Relaxed structures: amorphous Ge32Sn12Te41Se15

A learned potential made each cell by melting and quenching, and DFT then relaxed it at 0 K.

A cell of the glass, with its volume free (32 Ge, 15 Se, 12 Sn and 41 Te atoms), relaxed in r2SCAN+rVV10:
100
Lattice="14.5318 0 0 0 14.5318 0 0 0 14.5318" pbc="T T T"
Ge 0.562 13.346 0.148
Ge 13.683 3.248 0.189
Ge 1.04 6.503 0.239
Sn 9.01 10.161 0.228
Ge 9.376 3.082 0.288
Se 2.92 14.011 0.419
Ge 11.903 7.13 0.484
Se 6.219 2.287 0.864
Se 6.902 8.478 1.126
Se 2.771 3.784 1.225
Te 7.889 13.18 1.318
Ge 12.014 0.19 1.388
Sn 4.752 5.708 1.429
Ge 12.53 10.961 1.523
Se 14.363 0.651 1.874
Te 9.199 5.316 1.938
Te 0.613 11.138 1.933
Te 13.801 5.377 2.049
Te 2.836 7.799 2.135
Te 10.797 2.168 2.406
Te 11.062 9.003 2.433
Ge 6.449 0.548 2.478
Se 11.506 12.797 2.764
Te 4.42 10.992 2.866
Ge 6.772 4.355 3.118
Ge 8.253 7.81 3.297
Ge 1.447 6.037 3.672
Ge 4.727 13.494 3.654
Sn 14.127 13.304 3.896
Se 8.107 10.257 4.208
Te 4.166 3.087 4.319
Te 7.732 1.687 4.499
Te 6.199 6.62 4.586
Te 14.33 7.905 4.693
Sn 2.112 10.802 5.09
Te 2.421 13.902 5.064
Ge 5.782 10.319 5.203
Se 0.458 3.705 5.286
Te 12.606 0.761 5.735
Te 11.502 5.121 5.68
Te 6.277 12.953 5.723
Ge 9.647 7.258 5.767
Te 13.626 11.122 5.849
Se 9.851 12.974 6.064
Ge 5.547 1.741 6.241
Ge 2.668 4.076 6.165
Ge 9.211 10.699 6.344
Ge 14.046 5.97 6.57
Te 2.952 6.574 6.789
Se 10.967 9.162 6.806
Ge 12.062 12.994 6.942
Sn 0.24 1.838 7.366
Te 6.364 4.02 7.462
Sn 5.926 8.234 7.636
Sn 3.898 13.334 7.729
Se 8.328 6.742 7.786
Te 3.168 10.422 7.794
Ge 11.341 4.022 8.056
Te 9.857 1.831 8.15
Te 7.486 10.787 8.299
Te 2.776 2.906 8.531
Ge 13.035 7.524 8.641
Te 0.967 13.77 8.555
Se 13.46 3.376 9.015
Sn 14.183 10.951 9.175
Ge 7.624 2.667 9.277
Ge 3.029 5.605 9.326
Te 11.983 12.805 9.504
Sn 9.147 8.461 9.715
Te 6.37 0.436 9.791
Te 11.206 5.864 9.911
Te 0.952 7.346 10.026
Sn 8.815 13.254 10.119
Se 12.477 9.125 10.47
Ge 5.482 5.384 10.719
Te 6.274 7.982 10.662
Ge 3.047 10.434 11.05
Sn 11.402 2.471 11.192
Se 4.036 12.816 11.152
Ge 1.679 14 11.234
Te 7.904 3.951 11.578
Ge 13.425 7.134 11.875
Te 0.65 11.487 11.87
Te 3.763 2.048 11.986
Te 7.542 11.47 12.124
Te 13.583 0.791 12.323
Te 0.406 4.332 12.538
Te 9.544 0.536 12.569
Sn 6.391 1.369 12.831
Te 4.155 6.211 12.979
Te 9.888 7.939 13.072
Ge 2.83 3.979 13.429
Te 11.483 4.325 13.511
Te 11.814 11.401 13.53
Ge 4.163 12.454 13.641
Ge 11.73 14.012 13.562
Te 3.725 9.935 13.693
Ge 6.483 13.268 13.663
Se 13.987 8.377 14.039
Ge 7.817 6.555 14.328

A cell of the glass, with its volume free (32 Ge, 15 Se, 12 Sn and 41 Te atoms), relaxed in r2SCAN+rVV10:
100
Lattice="14.5461 0 0 0 14.5461 0 0 0 14.5461" pbc="T T T"
Te 7.203 6.222 0.321
Te 11.946 2.531 0.454
Te 1.716 3.374 0.505
Ge 0.635 5.721 0.628
Te 2.823 7.19 0.909
Sn 2.407 12.989 0.914
Ge 14.328 1.352 1.07
Se 3.985 0.701 1.275
Te 8.793 14.358 1.304
Te 9.791 8.421 1.448
Sn 10.63 5.271 1.487
Ge 11.094 10.872 1.537
Te 13.092 13.179 1.963
Sn 13.613 8.951 2.091
Se 4.739 11.015 2.197
Ge 6.969 2.095 2.586
Te 13.497 6.019 2.587
Te 8.855 11.941 2.784
Ge 10.437 1.369 2.868
Te 5.072 4.062 3.016
Se 9.04 3.338 3.242
Ge 13.014 0.928 3.39
Se 6.492 7.445 3.355
Sn 4.071 8.72 3.603
Se 1.142 9.706 3.727
Ge 8.57 8.756 3.95
Ge 3.813 1.905 4.164
Te 11.918 9.842 4.301
Ge 4.375 12.049 4.266
Te 10.238 6.627 4.425
Ge 14.261 11.691 4.451
Te 1.325 3.048 4.606
Ge 10.871 12.821 4.695
Te 2.169 13.381 4.656
Te 6.197 13.803 4.753
Se 9.451 0.408 5.215
Sn 5.925 5.709 5.399
Te 12.21 3.613 5.53
Te 2.975 6.356 5.541
Se 13.113 14.434 5.664
Te 4.438 10.257 6.242
Ge 11.336 1.322 6.383
Ge 10.195 4.998 6.427
Sn 1.667 8.893 6.461
Ge 12.533 9.142 6.761
Te 4.622 2.456 6.914
Te 13.857 6.903 6.897
Ge 1.983 2.58 7.073
Se 8.234 3.775 7.051
Ge 4.974 14.372 7.06
Ge 2.748 12.929 7.333
Te 14.278 11.051 7.365
Sn 7.297 11.798 7.355
Te 10.265 11.979 7.362
Te 10.129 9.119 7.838
Te 6.697 7.514 8.032
Te 1.03 0.399 8.196
Ge 3.607 5.847 8.277
Se 7.04 14.344 8.293
Se 11.156 1.309 8.715
Ge 13.334 2.475 8.704
Se 1.578 4.26 8.717
Ge 8.089 5.451 8.792
Te 10.69 6.068 8.803
Te 2.379 8.158 9.296
Ge 14.497 6.768 9.65
Te 7.325 11.039 10.254
Sn 0.485 10.758 10.531
Sn 10.747 11.871 10.509
Te 12.806 8.775 10.616
Te 3.389 12.599 10.617
Se 13.339 12.938 10.616
Ge 5.838 8.714 10.685
Te 7.413 4.07 10.884
Ge 6.557 13.573 10.931
Ge 2.375 0.578 11.002
Te 13.488 2.918 11.277
Te 9.348 14.369 11.441
Te 4.004 5.891 11.719
Se 8.204 8.178 11.688
Sn 2.052 3.603 11.832
Se 4.533 1.712 11.952
Sn 10.774 2.824 12.236
Ge 8.329 5.921 12.52
Ge 2.422 7.94 12.738
Te 10.899 5.765 12.778
Se 14.422 6.338 13
Ge 13.391 12.76 13.131
Ge 3.866 12.075 13.229
Ge 13.06 8.508 13.332
Te 4.675 9.574 13.28
Te 0.868 0.041 13.368
Te 10.236 11.164 13.52
Te 0.513 10.5 13.577
Te 6.365 12.891 13.749
Ge 10.77 13.79 13.772
Ge 5.452 0.822 13.964
Ge 7.612 8.955 14.168
Te 7.391 2.505 14.427
Sn 4.547 4.774 14.506

A cell of the glass, with its volume free (32 Ge, 15 Se, 12 Sn and 41 Te atoms), relaxed in r2SCAN+rVV10:
100
Lattice="14.3983 0 0 0 14.3983 0 0 0 14.3983" pbc="T T T"
Ge 4.946 7.511 0.311
Te 12.763 7.761 0.36
Te 3.586 3.085 0.451
Se 0.763 0.411 0.687
Te 8.479 8.597 0.717
Te 11.596 12.162 0.659
Te 11.936 1.572 0.8
Te 7.105 12.514 1.182
Ge 2.308 5.196 1.408
Ge 2.682 13.045 1.395
Te 7.584 1.757 1.738
Ge 9.878 3.007 1.712
Ge 13.435 10.485 1.752
Se 0.051 4.448 1.9
Se 3.878 10.47 2.248
Ge 6.326 8.21 2.463
Ge 9.252 11.19 2.474
Ge 11.016 7.48 2.576
Ge 5.672 4.042 2.678
Sn 1.588 2.021 2.866
Te 7.727 5.921 3.002
Te 3.948 0.143 3.537
Te 0.283 12.316 3.47
Te 3.563 5.87 3.614
Se 0.982 8.351 3.564
Se 11.686 9.758 3.562
Ge 2.111 10.432 3.827
Sn 5.505 11.903 4.013
Te 10.131 13.345 4.032
Te 13.408 1.272 4.144
Te 10.17 3.467 4.248
Ge 8.066 1.613 4.478
Te 7.843 9.888 4.644
Te 12.437 6.271 4.697
Ge 13.411 8.659 4.897
Se 5.962 3.12 4.982
Ge 1.262 5.304 5.095
Ge 7.352 5.11 5.573
Ge 2.283 13.711 5.606
Ge 8.798 12.03 5.849
Sn 12.728 12.412 5.976
Te 3.304 11.105 6.084
Te 2.391 3.044 6.28
Te 5.47 7.008 6.256
Ge 14.374 1.868 6.424
Te 6.898 13.663 6.481
Te 10.005 7.259 6.621
Se 13.77 9.876 6.882
Se 1.503 6.778 7.063
Te 10.7 1.363 7.371
Te 3.837 0.329 7.644
Te 13.282 3.979 7.617
Sn 9.085 4.109 7.806
Sn 7.583 7.764 7.979
Te 14.267 14.184 8.035
Te 10.146 11.62 8.102
Ge 5.221 12.43 8.208
Se 6.938 2.415 8.281
Sn 3.644 8.639 8.337
Ge 1.417 4.722 8.481
Sn 4.835 4.655 8.705
Sn 11.685 8.753 8.723
Ge 9.686 14.09 9.097
Te 6.222 9.879 9.318
Ge 12.49 2.011 9.418
Ge 2.069 1.329 9.484
Se 7.272 5.627 9.598
Te 1.796 10.513 9.603
Ge 7.473 0.672 9.82
Te 13.658 6.794 9.944
Se 10.659 3.849 10.337
Se 3.857 6.83 10.364
Se 5.875 13.379 10.39
Te 4.249 2.558 10.837
Te 12.83 10.847 11.019
Te 9.691 7.728 11.079
Ge 11.575 5.944 11.248
Ge 6.188 7.408 11.245
Se 1.6 13.955 11.222
Te 11.129 14.271 11.32
Ge 0.551 9.24 11.684
Te 8.538 11.507 11.922
Sn 3.501 12.041 11.903
Te 0.159 3.072 12.104
Te 7.684 1.528 12.33
Sn 3.112 4.763 12.374
Ge 10.286 2.46 12.489
Sn 10.909 9.845 13.039
Sn 13.721 13.019 12.992
Ge 2.214 1.181 13.178
Te 5.932 5.483 13.243
Se 5.092 9.487 13.157
Ge 9.176 13.678 13.452
Ge 11.861 5.558 13.679
Te 1.358 11.062 13.805
Ge 7.161 10.48 13.91
Te 4.475 14.09 13.946
Te 9.412 4.88 14.244
Ge 13.334 3.651 14.276
Te 2.284 7.322 14.309

A cell of the glass, with its volume free (32 Ge, 15 Se, 12 Sn and 41 Te atoms), relaxed in r2SCAN+rVV10:
100
Lattice="14.5194 0 0 0 14.5194 0 0 0 14.5194" pbc="T T T"
Se 5.136 2.82 0.078
Se 13.058 4.787 0.083
Te 12.527 0.813 0.311
Ge 9.695 9.727 0.439
Te 8.366 14.494 0.532
Te 13.752 8.385 0.565
Sn 2.531 3.587 0.671
Ge 7.977 6.481 0.724
Ge 5.197 0.374 1.224
Ge 4.418 7.19 1.457
Se 0.237 11.936 1.666
Se 8.72 4.485 1.768
Ge 7.864 12.156 1.839
Sn 1.051 6.477 2.013
Te 2.565 0.988 2.147
Ge 12.427 12.703 2.252
Te 2.678 8.966 2.525
Ge 14.058 1.906 2.621
Te 6.735 7.864 2.655
Te 4.231 4.909 2.848
Sn 11.542 5.984 2.764
Te 9.398 10.112 3.053
Sn 9.474 1.97 3.32
Te 5.655 12.306 3.314
Se 6.346 1.778 3.432
Te 12.032 3.332 3.878
Ge 1.16 12.814 3.852
Te 12.151 10.459 3.952
Sn 7.25 5.179 4.091
Ge 3.864 2.167 4.272
Te 13.431 14.366 4.274
Te 13.959 6.806 4.46
Ge 6.949 14.219 4.546
Te 9.561 13.784 4.75
Te 1.126 3.156 5.131
Te 9.732 6.652 5.102
Se 0.374 10.78 5.184
Te 3.59 14.278 5.469
Ge 2.923 5.727 5.602
Se 8.675 2.948 5.907
Te 4.886 7.814 6.1
Ge 10.842 4.248 6.414
Ge 13.937 4.899 6.413
Ge 10.751 10.017 6.361
Se 3.576 11.136 6.756
Ge 6.394 5.808 6.905
Te 5.989 0.071 6.953
Te 4.457 3.883 6.998
Ge 9.273 0.847 7.163
Te 7.327 10.766 7.167
Ge 1.876 1.614 7.276
Ge 1.312 11.597 7.291
Te 11.831 1.661 7.543
Te 12.265 8.089 7.727
Te 0.142 13.931 7.675
Te 1.287 6.44 7.752
Ge 9.599 7.448 7.772
Se 11.553 11.862 7.801
Ge 3.494 8.671 8.498
Ge 5.176 12.155 8.482
Se 0.416 2.845 8.882
Te 9.857 4.942 8.902
Ge 9.222 12.072 8.894
Ge 7.056 9.14 9.279
Ge 6.61 6.611 9.374
Te 0.889 10.128 9.438
Sn 2.774 4.506 9.497
Sn 12.668 5.391 9.768
Te 3.152 14.096 9.836
Sn 12.268 10.095 9.912
Ge 12.405 1.189 10.116
Sn 8.728 1.311 10.139
Se 4.34 6.805 10.145
Ge 0.391 0.695 10.325
Te 5.973 3.403 10.291
Te 4.928 10.179 10.502
Te 7.095 13.412 10.612
Te 9.21 9.884 10.682
Se 10.782 14.078 10.8
Ge 7.814 5.242 11.261
Ge 2.139 11.825 11.373
Se 11.802 3.174 11.502
Te 0.949 6.626 11.516
Se 11.678 7.12 11.614
Ge 4.929 14.346 11.804
Te 14.223 12.765 12.009
Ge 5.897 2.043 12.484
Te 1.288 2.358 12.525
Sn 9.138 12.546 12.821
Te 8.482 2.196 12.963
Ge 13.443 6.683 13.111
Ge 13.357 2.788 13.318
Te 6.322 6.326 13.297
Te 2.934 6.817 13.622
Te 4.017 13.002 13.804
Te 11.591 11.126 13.936
Sn 1.852 9.502 14.247
Te 7.267 10.582 14.253
Sn 0.867 14.122 14.308
Se 10.011 7.464 14.455

A cell of the glass, with its volume free (32 Ge, 15 Se, 12 Sn and 41 Te atoms), relaxed in r2SCAN+rVV10:
100
Lattice="14.5453 0 0 0 14.5453 0 0 0 14.5453" pbc="T T T"
Te 11.774 1.735 0.104
Te 4.038 4.28 0.231
Se 10.462 6.87 0.292
Ge 13.599 3.564 0.389
Se 0.962 2.143 0.578
Te 5.758 11.006 0.663
Te 3.997 0.201 0.869
Te 8.369 3.714 0.912
Te 6.702 7.31 1.181
Sn 1.863 6.098 1.376
Te 1.009 10.367 1.975
Se 9.559 10.567 1.96
Te 7.933 0.143 2.265
Ge 3.429 12.385 2.31
Ge 6.122 4.856 2.384
Ge 4.874 8.776 2.568
Sn 13.337 1.211 2.692
Ge 0.223 7.962 2.707
Se 12.373 8.06 2.657
Te 13.98 4.383 2.92
Ge 5.469 0.299 3.046
Ge 9.764 4.57 2.999
Sn 8.978 8.108 3.002
Te 11.961 12.936 3.032
Ge 7.321 11.697 3.114
Ge 11.887 5.88 3.506
Te 1.339 13.821 3.715
Te 3.643 6.335 3.773
Ge 14.268 11.8 3.753
Te 10.652 2.39 4.137
Te 4.339 2.339 4.19
Te 6.712 9.306 4.561
Te 5.012 12.745 4.555
Te 7.916 5.431 4.679
Se 0.444 8.006 5.125
Ge 2.918 8.593 5.134
Ge 11.01 12.24 5.452
Se 11.215 9.878 5.591
Te 8.56 12.953 5.601
Sn 13.949 0.766 5.936
Se 7.745 1.838 5.897
Te 0.823 3.794 5.914
Se 11.701 6.016 5.956
Sn 13.834 10.386 6.131
Ge 9.496 3.76 6.293
Ge 5.438 1.906 6.505
Ge 8.221 10.328 6.954
Te 2.073 11.424 7.01
Ge 13.108 4.425 7.114
Te 1.955 0.416 7.395
Se 2.958 7.389 7.392
Te 12.678 12.935 7.399
Te 11.797 2.126 7.614
Te 4.371 3.999 7.716
Te 8.907 7.607 7.96
Te 5.66 10.5 8.02
Ge 1.927 2.952 8.163
Te 5.369 0.017 8.348
Sn 8.357 0.529 8.272
Ge 1.754 9.216 8.386
Se 13.961 8.997 8.467
Ge 10.787 9.331 8.94
Ge 0.879 12.981 8.996
Sn 5.169 7.777 9.157
Te 7.845 3.437 9.3
Te 9.228 11.586 9.408
Te 13.778 5.339 9.48
Ge 11.853 2.73 10.305
Ge 6.837 10.989 10.335
Sn 5.105 2.586 10.374
Ge 0.765 3.351 10.383
Se 13.907 1.324 10.558
Te 3.025 9.497 10.631
Sn 8.469 6.539 10.678
Se 10.288 0.845 11.049
Te 3.599 5.407 11.017
Se 12.943 11.453 10.958
Ge 2.643 12.881 11.025
Te 11.138 7.794 11.207
Te 5.412 12.926 11.44
Ge 8.85 2.649 11.596
Te 6.839 8.874 11.885
Te 2.793 0.839 11.965
Ge 1.175 8.044 12.086
Se 10.281 4.382 12.337
Ge 14.482 10.345 12.465
Ge 1.997 3.94 12.653
Ge 12.14 12.666 13.005
Te 9.351 12.855 13.009
Te 6.725 2.245 13.072
Se 1.565 12.091 13.126
Sn 14.46 0.333 13.204
Ge 4.865 6.422 13.291
Te 14.305 5.569 13.395
Ge 10.535 8.869 13.505
Ge 8.57 5.766 13.654
Sn 8.42 10.473 14.139
Te 2.923 8.295 14.173
Sn 6.64 13.912 14.274
Te 12.594 10.338 14.472

A cell of the glass, with its volume free (32 Ge, 15 Se, 12 Sn and 41 Te atoms), relaxed in r2SCAN+rVV10:
100
Lattice="14.5548 0 0 0 14.5548 0 0 0 14.5548" pbc="T T T"
Ge 9.318 2.354 0.041
Te 12.963 12.074 0.141
Sn 6.256 11.325 0.243
Te 9.689 14.326 0.231
Se 3.652 5.495 0.372
Ge 1.456 6.463 0.577
Te 6.931 2.902 1.084
Sn 9.34 7.827 1.28
Ge 13.995 0.595 1.37
Te 5.409 13.953 1.396
Te 11.254 3.122 1.776
Ge 11.606 0.435 1.926
Te 8.635 11.51 2.092
Te 4.561 9.967 2.203
Te 6.694 6.83 2.297
Te 1.089 13.246 2.309
Te 0.245 2.641 2.809
Se 0.651 6.16 2.805
Ge 3.969 3.186 2.929
Ge 7.623 4.51 3.115
Te 12.633 10.192 3.229
Ge 3.945 12.363 3.218
Ge 7.313 13.565 3.167
Te 11.031 6.696 3.367
Sn 0.869 9.163 3.521
Ge 1.357 0.655 4.1
Ge 2.458 5.012 4.072
Ge 7.38 10.171 4.163
Te 8.169 1.16 4.279
Sn 10.088 4.189 4.34
Te 11.378 14.017 4.342
Se 3.648 1.165 4.46
Se 5.885 3.594 4.7
Ge 13.685 12.344 4.718
Te 3.697 7.184 5.068
Te 6.035 12.397 5.151
Te 2.036 11.206 5.493
Sn 12.445 1.895 5.638
Se 9.433 10.98 5.558
Sn 11.472 8.932 5.654
Te 14.422 7.775 6.013
Te 1.03 4.134 6.104
Ge 5.384 5.492 6.16
Ge 6.112 8.936 6.446
Te 0.292 0.196 6.463
Te 7.604 6.698 6.633
Ge 8.102 14.378 6.76
Ge 0.38 10.087 7.116
Sn 3.122 2.097 7.27
Te 12.675 11.371 7.265
Ge 8.137 10.129 7.387
Ge 9.545 3.943 7.731
Sn 2.142 6.395 7.716
Te 10.476 1.315 7.836
Te 11.866 5.283 7.887
Te 6.282 1.449 7.958
Se 4.411 4.584 8.142
Te 3.892 12.665 8.262
Se 5.322 8.677 8.876
Te 9.525 8.696 9.127
Te 7.841 12.132 9.082
Sn 13.238 1.99 9.417
Te 1.317 9.643 9.53
Sn 0.991 13.095 9.463
Ge 3.833 10.441 9.557
Se 0.281 4.84 9.811
Te 1.722 1.46 10.116
Ge 10.38 11.175 10.079
Sn 5.694 14.128 10.135
Te 8.562 4.446 10.406
Ge 12.495 5.677 10.477
Te 12.605 13.834 10.538
Ge 5.704 5.833 10.563
Ge 7.195 9.655 10.723
Te 9.074 0.392 11.022
Te 3.167 6.999 11.162
Se 12.943 10.116 11.19
Se 12.12 3.312 11.585
Ge 1.603 4.974 11.825
Se 4.66 10.736 11.791
Ge 3.347 0.275 11.926
Se 5.466 3.721 11.943
Ge 9.405 6.76 11.911
Ge 9.759 2.721 12.001
Ge 13.934 7.96 12.228
Se 6.997 7.474 12.298
Te 1.758 12.64 12.389
Te 9.256 10.983 12.598
Ge 13.869 13.632 12.784
Te 7.128 0.181 12.977
Ge 3.416 3.81 13.094
Ge 11.701 10.326 13.188
Sn 4.178 8.507 13.526
Se 13.918 1.274 13.658
Te 14.364 5.064 13.738
Se 9.356 5.58 14.207
Te 12.134 8.029 14.248
Te 3.046 1.582 14.288
Ge 6.789 5.489 14.292
Te 1.332 8.963 14.339
